Relaxed structures: P63/mmc NiSb(10-10) on R-3c LaCuO3(01-12)

6 cells of NiSb(10-10) on 4 of LaCuO3(01-12), with [1-210] along [2-201]; the film is strained by +0.6% and −2.0% in the plane and +0.8% along its normal. The learned potential PET-MAD placed the film on the substrate, for up to three pairs of terminations. DFT then relaxed up to 6 Å on each side of the interface, with the rest of the substrate held and the rest of the film rigid, and the same atoms of each slab alone.

The interface (24 Cu, 24 La, 48 Ni, 72 O and 48 Sb atoms), relaxed in r2SCAN+rVV10:
216
Lattice="5.4009 5.4696 0 -10.8017 10.9391 0 0 0 38.4" pbc="T T F"
O -0.026 0.293 7.205
O -5.427 5.763 7.205
O -0.026 5.763 7.205
O -2.746 7.923 7.216
O 2.654 7.923 7.216
O -5.427 11.232 7.205
O -8.147 13.393 7.216
O -2.746 13.393 7.216
La -0.2 2.618 7.638
La -2.909 5.591 7.638
La 2.492 5.591 7.638
La -5.601 8.088 7.638
La -0.2 8.088 7.638
La -8.31 11.061 7.638
La -2.909 11.061 7.638
La -5.601 13.557 7.638
O 1.125 3.992 9.112
O -1.573 4.218 9.103
O 3.828 4.218 9.103
O -4.275 9.461 9.112
O 1.125 9.461 9.112
O -6.974 9.687 9.103
O -1.573 9.687 9.103
O -4.275 14.931 9.112
Cu 2.584 2.756 9.308
Cu -0.118 5.45 9.309
Cu 5.283 5.45 9.309
Cu -2.817 8.226 9.308
Cu 2.584 8.226 9.308
Cu -5.518 10.919 9.309
Cu -0.118 10.919 9.309
Cu -2.817 13.696 9.308
O -1.359 1.467 9.456
O -4.061 6.737 9.465
O 1.34 6.737 9.465
O -6.76 6.937 9.456
O -1.359 6.937 9.456
O -9.461 12.207 9.465
O -4.061 12.207 9.465
O -6.76 12.406 9.456
O -2.783 2.992 11.252
O 2.618 2.992 11.252
O -0.094 5.214 11.257
O -8.184 8.462 11.252
O -2.783 8.462 11.252
O -5.494 10.683 11.257
O -0.094 10.683 11.257
O -5.494 16.153 11.257
La -0.119 2.738 11.358
La -2.817 5.464 11.357
La 2.583 5.464 11.357
La -5.52 8.207 11.358
La -0.119 8.207 11.358
La -8.218 10.934 11.357
La -2.817 10.934 11.357
La -5.52 13.677 11.358
O 3.852 6.768 12.939
O -6.903 12.188 12.935
O 1.172 1.48 13.031
O -1.558 6.742 13
O -1.529 12.173 13.006
O -4.247 6.964 13.097
O 1.167 6.971 13.089
O -4.235 12.417 13.084
Cu 2.651 2.722 13.182
Cu -0.092 5.484 13.201
Cu 5.301 5.491 13.184
Cu -2.776 8.222 13.235
Cu 2.633 8.219 13.232
Cu -5.476 10.941 13.235
Cu -0.074 10.928 13.234
Cu -2.753 13.672 13.206
O -1.33 4.011 13.348
O -6.729 14.952 13.318
O -3.985 4.229 13.439
O 1.377 4.203 13.379
O -6.682 9.45 13.358
O -1.302 9.45 13.363
O -9.423 9.687 13.387
O -3.998 9.726 13.451
La -0.035 2.736 15.012
La -5.453 13.669 15.017
O -0.262 0.362 15.078
La -2.715 5.52 15.103
La 2.596 5.511 15.089
O -0.192 5.791 15.13
La -5.432 8.144 15.08
La -0.051 8.207 15.08
La -8.099 10.862 15.116
La -2.72 10.974 15.119
O -7.953 13.318 15.075
O -2.587 13.388 15.137
O -5.537 5.673 15.233
O -2.694 7.977 15.229
O 2.763 7.939 15.29
O -5.596 11.226 15.301
O 1.198 3.988 16.572
O -4.221 14.934 16.577
Cu 2.621 2.85 16.991
O 3.855 4.403 16.993
Cu -10.721 10.918 16.999
O -9.168 12.114 17.085
O -1.625 4.324 17.16
Cu 0.064 5.39 17.155
O -4.404 9.043 17.19
O 0.794 9.242 17.202
Cu -2.838 13.774 17.164
Cu -2.416 2.52 17.308
Cu -5.636 11.274 17.324
O -3.859 12.08 17.263
O -6.443 7.205 17.386
O -1.032 7.19 17.365
Cu -2.726 8.149 17.384
O -6.959 9.831 17.358
Cu -0.072 10.957 17.397
O -3.619 6.298 17.521
O 1.577 6.637 17.498
O -1.893 10.054 17.466
O -0.749 1.47 18.068
O -6.676 12.986 18.066
Sb 0.428 7.859 18.612
Sb -5.802 8.708 18.591
Sb -2.473 5.174 18.777
Sb -2.98 11.162 18.798
Sb -6.703 14.892 18.944
Sb 1.175 1.45 19.001
Ni -0.13 5.476 19.926
Ni -5.336 10.89 19.945
Ni -2.688 13.6 19.93
Ni -2.779 2.82 19.953
Ni 1.804 3.65 20.018
Ni -6.294 6.399 20.031
Ni 4.33 6.368 19.975
Ni -1.789 7.337 20.022
Ni -7.234 12.62 19.981
Ni -4.535 15.518 20.017
Ni -3.654 9.049 20.053
Ni 0.825 10.011 20.061
Sb -0.522 3.231 21.043
Sb 2.105 5.953 21.027
Sb -7.65 10.382 21.027
Sb -4.929 13.171 21.029
Sb -4.071 6.819 21.096
Sb -1.394 9.571 21.11
Sb 5.31 5.502 22.179
Sb -0.925 6.372 22.19
Sb 1.77 9.089 22.219
Sb -4.554 10.024 22.214
Sb -1.832 12.768 22.192
Sb -8.091 13.615 22.18
Ni 0.422 2.279 23.308
Ni -1.378 4.097 23.347
Ni 3.09 4.986 23.318
Ni -3.184 5.909 23.334
Ni 1.319 6.815 23.347
Ni -6.798 9.568 23.347
Ni -2.293 10.48 23.335
Ni -8.604 11.363 23.316
Ni -4.084 12.306 23.34
Ni -5.874 14.13 23.31
Ni -4.992 7.741 23.352
Ni -0.486 8.639 23.354
Sb 0.862 4.547 24.493
Sb 3.562 7.281 24.493
Sb -2.738 8.193 24.493
Sb -0.038 10.928 24.493
Sb -6.339 11.839 24.493
Sb -3.639 14.574 24.493
Sb 1.312 1.355 25.598
Sb 4.013 4.09 25.598
Sb -2.288 5.001 25.598
Sb 0.412 7.736 25.598
Sb -5.889 8.647 25.598
Sb -3.189 11.382 25.598
Ni 1.768 3.629 26.742
Ni -0.044 5.462 26.742
Ni 4.468 6.364 26.742
Ni -1.832 7.276 26.742
Ni 2.656 8.197 26.742
Ni -3.644 9.108 26.742
Ni 0.868 10.01 26.742
Ni -5.433 10.922 26.742
Ni -0.944 11.843 26.742
Ni -7.245 12.754 26.742
Ni -2.733 13.657 26.742
Ni -4.545 15.489 26.742
Sb -0.488 3.178 27.841
Sb 2.213 5.913 27.841
Sb -4.088 6.824 27.841
Sb -1.388 9.559 27.841
Sb -7.689 10.471 27.841
Sb -4.988 13.205 27.841
Sb 2.66 2.72 29.083
Sb 5.361 5.454 29.083
Sb -0.94 6.366 29.083
Sb 1.76 9.101 29.083
Sb -4.541 10.012 29.083
Sb -1.84 12.747 29.083
Ni 0.382 2.283 30.038
Ni -1.36 4.066 30.038
Ni 3.083 5.018 30.038
Ni -3.218 5.93 30.038
Ni 1.34 6.801 30.038
Ni -4.961 7.713 30.038
Ni -0.518 8.665 30.038
Ni -6.819 9.576 30.038
Ni -2.26 10.448 30.038
Ni -8.561 11.359 30.038
Ni -4.118 12.311 30.038
Ni -5.861 14.094 30.038
Sb 0.863 4.543 31.237
Sb 3.563 7.278 31.237
Sb -2.738 8.19 31.237
Sb -0.037 10.924 31.237
Sb -6.338 11.836 31.237
Sb -3.638 14.571 31.237

The strained slab of P63/mmc NiSb(10-10) alone (48 Ni and 48 Sb atoms), relaxed in r2SCAN+rVV10:
96
Lattice="5.4009 5.4696 0 -10.8017 10.9391 0 0 0 25.6" pbc="T T F"
Sb 1.298 1.345 6.603
Sb 3.998 4.08 6.603
Sb -2.303 4.992 6.603
Sb 0.397 7.727 6.603
Sb -5.903 8.638 6.604
Sb -3.203 11.373 6.604
Ni 1.776 3.602 7.78
Ni -0.08 5.47 7.78
Ni 4.477 6.337 7.78
Ni -1.824 7.249 7.78
Ni 2.619 8.204 7.78
Ni -3.681 9.116 7.78
Ni 0.876 9.983 7.78
Ni -5.425 10.895 7.78
Ni -0.981 11.851 7.78
Ni -7.281 12.762 7.78
Ni -2.724 13.63 7.78
Ni -4.581 15.497 7.779
Sb -0.502 3.168 8.74
Sb 2.198 5.903 8.74
Sb -4.103 6.815 8.741
Sb -1.402 9.55 8.741
Sb -7.703 10.461 8.741
Sb -5.003 13.196 8.741
Sb 2.649 2.713 9.992
Sb 5.349 5.448 9.992
Sb -0.951 6.36 9.992
Sb 1.749 9.095 9.992
Sb -4.552 10.006 9.992
Sb -1.852 12.741 9.992
Ni 0.394 2.26 11.093
Ni -1.397 4.078 11.092
Ni 3.094 4.995 11.092
Ni -3.206 5.907 11.092
Ni 1.303 6.813 11.092
Ni -4.998 7.724 11.092
Ni -0.506 8.641 11.092
Ni -6.807 9.553 11.092
Ni -2.297 10.459 11.092
Ni -8.598 11.371 11.092
Ni -4.106 12.288 11.092
Ni -5.898 14.106 11.092
Sb 0.848 4.537 12.247
Sb 3.549 7.272 12.247
Sb -2.752 8.184 12.247
Sb -0.052 10.918 12.247
Sb -6.353 11.83 12.247
Sb -3.652 14.565 12.247
Sb 1.299 1.345 13.352
Sb 3.999 4.08 13.352
Sb -2.302 4.992 13.352
Sb 0.399 7.727 13.352
Sb -5.902 8.638 13.352
Sb -3.202 11.373 13.352
Ni 1.755 3.62 14.496
Ni -0.057 5.452 14.496
Ni 4.455 6.355 14.496
Ni -1.846 7.266 14.496
Ni 2.643 8.187 14.496
Ni -3.658 9.099 14.496
Ni 0.855 10.001 14.496
Ni -5.446 10.913 14.496
Ni -0.958 11.834 14.496
Ni -7.259 12.745 14.496
Ni -2.746 13.648 14.496
Ni -4.558 15.48 14.496
Sb -0.501 3.168 15.595
Sb 2.199 5.903 15.595
Sb -4.102 6.815 15.595
Sb -1.401 9.55 15.595
Sb -7.702 10.461 15.595
Sb -5.002 13.196 15.595
Sb 2.647 2.71 16.837
Sb 5.347 5.445 16.837
Sb -0.954 6.357 16.837
Sb 1.747 9.092 16.837
Sb -4.554 10.003 16.837
Sb -1.854 12.738 16.837
Ni 0.369 2.274 17.792
Ni -1.373 4.057 17.792
Ni 3.069 5.009 17.792
Ni -3.232 5.92 17.792
Ni 1.327 6.792 17.792
Ni -4.974 7.704 17.792
Ni -0.531 8.655 17.792
Ni -6.832 9.567 17.792
Ni -2.274 10.438 17.792
Ni -8.575 11.35 17.792
Ni -4.132 12.302 17.792
Ni -5.874 14.085 17.792
Sb 0.849 4.534 18.991
Sb 3.55 7.269 18.991
Sb -2.751 8.18 18.991
Sb -0.051 10.915 18.991
Sb -6.352 11.827 18.991
Sb -3.652 14.561 18.991

The interface (24 Cu, 24 La, 48 Ni, 72 O and 48 Sb atoms), relaxed in r2SCAN+rVV10:
216
Lattice="5.4009 5.4696 0 -10.8017 10.9391 0 0 0 38.4" pbc="T T F"
Cu 2.541 2.731 6.887
Cu -0.159 5.47 6.887
Cu 5.242 5.47 6.887
Cu -2.86 8.2 6.887
Cu 2.541 8.2 6.887
Cu -5.56 10.94 6.887
Cu -0.159 10.94 6.887
Cu -2.86 13.67 6.887
O 1.177 1.38 7.064
O -4.224 6.85 7.064
O -1.524 6.82 7.063
O 1.177 6.85 7.064
O 3.877 6.82 7.063
O -6.925 12.29 7.063
O -4.224 12.319 7.064
O -1.524 12.29 7.063
O -1.502 4.094 7.164
O 1.2 4.107 7.161
O 3.898 4.094 7.164
O -6.903 9.564 7.164
O -4.201 9.577 7.161
O -1.502 9.564 7.164
O 1.2 9.577 7.161
O -4.201 15.046 7.161
La -0.168 2.731 8.727
La -2.868 5.473 8.727
La 2.532 5.473 8.727
La -5.569 8.2 8.727
La -0.168 8.2 8.727
La -8.269 10.943 8.727
La -2.868 10.943 8.727
La -5.569 13.67 8.727
O -0.135 0.153 8.962
O -5.536 5.623 8.962
O -0.136 5.623 8.962
O -2.837 8.046 8.965
O 2.563 8.046 8.965
O -5.536 11.092 8.962
O -8.238 13.515 8.965
O -2.837 13.515 8.965
O 1.056 3.941 10.701
O -1.644 4.265 10.701
O 3.757 4.265 10.701
O -4.345 9.41 10.701
O 1.056 9.41 10.701
O -7.045 9.735 10.701
O -1.644 9.735 10.701
O -4.345 14.88 10.701
Cu 2.566 2.741 10.804
Cu -0.133 5.462 10.804
Cu 5.267 5.462 10.804
Cu -2.834 8.211 10.804
Cu 2.566 8.211 10.804
Cu -5.534 10.931 10.804
Cu -0.133 10.931 10.804
Cu -2.834 13.68 10.804
O -1.356 1.493 11.023
O -4.054 6.71 11.025
O 1.347 6.71 11.025
O -6.757 6.963 11.023
O -1.356 6.963 11.023
O -9.455 12.18 11.025
O -4.054 12.18 11.025
O -6.757 12.432 11.023
La -0.068 2.745 12.57
La -2.77 5.434 12.586
La 2.631 5.443 12.557
La -5.478 8.238 12.586
La -0.067 8.216 12.598
La -8.17 10.927 12.567
La -2.772 10.921 12.593
La -5.472 13.7 12.559
O -2.772 2.887 12.711
O -0.069 5.202 12.722
O -2.821 8.423 12.736
O -8.299 8.471 12.723
O -0.132 10.717 12.736
O -5.596 10.783 12.712
O 2.57 2.947 12.762
O -5.543 16.198 12.762
O -1.431 6.768 14.615
O -4.179 6.855 14.555
Cu -2.809 8.207 14.634
Cu -0.111 10.933 14.634
O -1.526 12.336 14.614
Cu 2.609 8.205 14.748
O -1.445 9.554 14.732
Cu -5.526 10.941 14.748
Cu 2.578 2.761 14.8
Cu -0.09 5.437 14.752
Cu 5.299 5.442 14.798
O 1.293 9.547 14.771
O -4.183 9.628 14.769
Cu -2.833 13.7 14.752
O 1.228 1.376 14.906
O 1.249 6.832 14.909
O -4.2 12.338 14.917
O -6.869 9.579 15.049
O -1.431 4.07 15.057
O 3.942 4.097 15.114
O 3.921 6.841 15.083
O -6.864 12.282 15.078
O 1.232 4.136 15.306
O -4.144 15.018 15.296
La -2.896 5.567 16.309
La -5.422 8.107 16.311
La -0.193 8.267 16.316
La -2.726 10.876 16.311
La -0.135 2.708 16.524
La 2.582 5.554 16.526
La -8.18 10.951 16.524
La -5.516 13.601 16.519
O -2.817 8.127 16.622
O -0.1 11.013 16.622
O 5.244 5.619 17.274
O -0.438 5.868 17.313
O 2.289 8.44 17.321
O -5.21 10.679 17.322
O -2.473 13.277 17.312
O -8.165 13.504 17.275
Sb -0.895 6.269 19.225
Sb 1.815 8.972 19.206
Sb -4.732 10.157 19.207
Sb -2.022 12.865 19.223
Sb 2.584 2.721 19.27
Sb 5.299 5.471 19.27
Ni -3.223 5.875 20.169
Ni -5.095 7.786 20.171
Ni -0.519 8.617 20.175
Ni -2.398 10.515 20.175
Ni 0.351 2.266 20.307
Ni 3.049 4.997 20.279
Ni -8.67 11.395 20.308
Ni -5.968 14.134 20.279
Ni -1.436 4.072 20.362
Ni 1.262 6.804 20.383
Ni -6.883 9.589 20.364
Ni -4.179 12.327 20.381
Sb -2.813 8.199 21.285
Sb -0.105 10.932 21.286
Sb 0.805 4.54 21.427
Sb 3.505 7.273 21.413
Sb -6.422 11.858 21.412
Sb -3.723 14.59 21.426
Sb 3.941 4.096 22.543
Sb -2.389 5.036 22.515
Sb 0.309 7.778 22.524
Sb -5.93 8.625 22.517
Sb -3.227 11.353 22.523
Sb 1.241 1.361 22.561
Ni -1.927 7.299 23.645
Ni -0.991 11.832 23.645
Ni 1.692 3.642 23.709
Ni -0.124 5.481 23.677
Ni 4.389 6.374 23.699
Ni 2.578 8.215 23.675
Ni -3.697 9.098 23.657
Ni 0.779 10.034 23.657
Ni -5.496 10.917 23.675
Ni -7.307 12.757 23.699
Ni -2.794 13.65 23.678
Ni -4.61 15.489 23.708
Sb -0.559 3.185 24.831
Sb 2.141 5.92 24.831
Sb -4.16 6.831 24.831
Sb -1.459 9.566 24.831
Sb -7.76 10.477 24.831
Sb -5.06 13.212 24.831
Sb 2.591 2.728 25.937
Sb 5.292 5.462 25.937
Sb -1.009 6.374 25.937
Sb 1.691 9.109 25.937
Sb -4.61 10.02 25.937
Sb -1.909 12.755 25.937
Ni 0.347 2.267 27.081
Ni -1.465 4.1 27.081
Ni 3.047 5.002 27.081
Ni -3.254 5.914 27.081
Ni 1.235 6.835 27.081
Ni -5.066 7.746 27.081
Ni -0.553 8.649 27.081
Ni -6.854 9.56 27.081
Ni -2.365 10.481 27.081
Ni -8.666 11.393 27.081
Ni -4.154 12.295 27.081
Ni -5.966 14.127 27.081
Sb 0.792 4.551 28.18
Sb 3.492 7.286 28.18
Sb -2.809 8.197 28.18
Sb -0.109 10.932 28.18
Sb -6.41 11.844 28.18
Sb -3.709 14.578 28.18
Sb 1.239 1.358 29.422
Sb 3.94 4.093 29.422
Sb -2.361 5.004 29.422
Sb 0.339 7.739 29.422
Sb -5.962 8.65 29.422
Sb -3.262 11.385 29.422
Ni 1.662 3.656 30.376
Ni -0.081 5.439 30.377
Ni 4.362 6.391 30.376
Ni -1.939 7.303 30.376
Ni 2.62 8.174 30.377
Ni -3.681 9.086 30.377
Ni 0.761 10.037 30.376
Ni -5.54 10.949 30.376
Ni -0.981 11.821 30.377
Ni -7.282 12.732 30.377
Ni -2.839 13.684 30.376
Ni -4.581 15.467 30.377
Sb -0.558 3.181 31.575
Sb 2.142 5.916 31.575
Sb -4.159 6.828 31.575
Sb -1.458 9.562 31.575
Sb -7.759 10.474 31.575
Sb -5.059 13.209 31.575
